Relaxed surfaces of ScMnCoSi2 (P4/nmm)

Miller indices refer to the conventional cell with roughly a = 3.7 Å, c = 9.9 Å. A slab's termination, or an adsorbate's site, needn't be the most stable one. Unless it was free, the lattice is the bulk crystal's, which may come from another functional.

A (001) slab (4 Co, 4 Mn, 4 Sc and 8 Si atoms, net moment 8.4 μB), relaxed in r2SCAN with the first 10 atoms held:
20
Lattice="3.754 0 0 0 3.754 0 0 0 33.6287" pbc="T T F"
Si 0.938 0.938 12.199
Mn 2.815 0.938 13.62
Mn 0.938 2.815 13.62
Si 2.815 2.815 15.04
Sc 0.938 0.938 16.226
Si 2.815 2.815 17.403
Co 2.815 0.938 18.596
Co 0.938 2.815 18.596
Si 0.938 0.938 19.789
Sc 2.815 2.815 20.966
Si 2.815 2.815 7.553
Co 2.815 0.938 8.682
Co 0.938 2.815 8.682
Si 0.938 0.938 9.832
Sc 2.815 2.815 11.045
Si 0.938 0.938 22.144
Mn 2.815 0.938 23.574
Mn 0.938 2.815 23.574
Si 2.815 2.815 25.093
Sc 0.938 0.938 25.761

A (103) slab (10 Co, 10 Mn, 10 Sc and 20 Si atoms, net moment 28.1 μB), relaxed in r2SCAN:
50
Lattice="3.754 0 0 0 15.0297 0 0 0 26.0868" pbc="T T F"
Mn 2.815 8.647 7.444
Co 0.938 1.166 7.595
Si 2.815 6.224 7.579
Si 0.938 13.976 7.794
Sc 0.938 4.25 8.19
Si 2.815 2.075 8.274
Si 0.938 9.749 8.39
Sc 2.815 11.953 8.384
Mn 0.938 7.262 8.635
Co 2.815 14.811 8.658
Mn 2.815 5.906 9.959
Co 0.938 13.389 9.952
Si 2.815 3.54 10.144
Si 0.938 11.176 10.302
Sc 0.938 1.342 10.433
Sc 2.815 9.026 10.641
Si 2.815 14.192 10.807
Si 0.938 6.843 10.988
Mn 0.938 4.491 11.202
Co 2.815 11.987 11.187
Mn 2.815 3.076 12.442
Co 0.938 10.591 12.432
Si 2.815 0.724 12.571
Si 0.938 8.396 12.755
Sc 0.938 13.563 12.952
Sc 2.815 6.211 13.134
Si 2.815 11.377 13.332
Si 0.938 4.019 13.515
Mn 0.938 1.667 13.645
Co 2.815 9.182 13.655
Mn 2.815 0.252 14.885
Co 0.938 7.786 14.9
Si 2.815 12.93 15.098
Si 0.938 5.581 15.279
Sc 0.938 10.747 15.446
Sc 2.815 3.401 15.654
Si 2.815 8.597 15.785
Si 0.938 1.204 15.943
Co 2.815 6.385 16.135
Mn 0.938 13.867 16.128
Co 0.938 4.962 17.428
Mn 2.815 12.512 17.452
Sc 0.938 7.82 17.703
Si 2.815 10.024 17.697
Si 0.938 2.669 17.813
Sc 2.815 0.493 17.897
Si 2.815 5.797 18.293
Co 2.815 3.578 18.492
Si 0.938 13.549 18.508
Mn 0.938 11.126 18.642

A (104) slab (10 Co, 10 Mn, 10 Sc and 20 Si atoms, net moment 26.7 μB), relaxed in r2SCAN with the first 20 atoms held:
50
Lattice="3.754 0 0 0 18.015 0 0 0 25.4171" pbc="T T F"
Mn 0.938 3.152 11.598
Si 0.938 9.936 11.641
Co 0.938 12.16 11.598
Si 0.938 5.501 11.745
Sc 2.815 7.721 11.696
Sc 0.938 15.034 12.537
Si 2.815 17.253 12.488
Mn 2.815 1.588 12.635
Co 2.815 10.595 12.635
Si 2.815 12.819 12.592
Mn 0.938 0.023 13.672
Si 0.938 6.807 13.715
Co 0.938 9.031 13.672
Si 0.938 2.372 13.819
Sc 2.815 4.592 13.77
Sc 0.938 11.905 14.611
Si 2.815 14.124 14.562
Co 2.815 7.466 14.709
Si 2.815 9.69 14.666
Mn 2.815 16.474 14.709
Si 0.938 16.164 7.454
Co 0.938 0.358 7.619
Sc 2.815 14.225 7.904
Si 2.815 5.388 8.257
Si 2.815 1.178 8.378
Mn 2.815 7.803 8.476
Co 2.815 16.866 8.472
Sc 0.938 3.354 8.596
Mn 0.938 6.258 9.465
Si 0.938 12.974 9.487
Co 0.938 15.258 9.543
Si 0.938 8.752 9.567
Sc 2.815 10.93 9.824
Sc 0.938 0.144 10.419
Si 2.815 2.365 10.431
Si 2.815 15.947 10.516
Mn 2.815 4.732 10.569
Co 2.815 13.705 10.556
Sc 2.815 1.371 15.646
Co 0.938 5.869 15.765
Mn 0.938 14.936 15.773
Si 0.938 3.55 15.862
Si 0.938 17.303 15.943
Sc 0.938 8.638 16.453
Co 2.815 4.348 16.661
Si 2.815 6.565 16.748
Si 2.815 10.8 16.765
Mn 2.815 13.28 16.819
Mn 0.938 11.706 17.931
Si 0.938 14.088 17.928
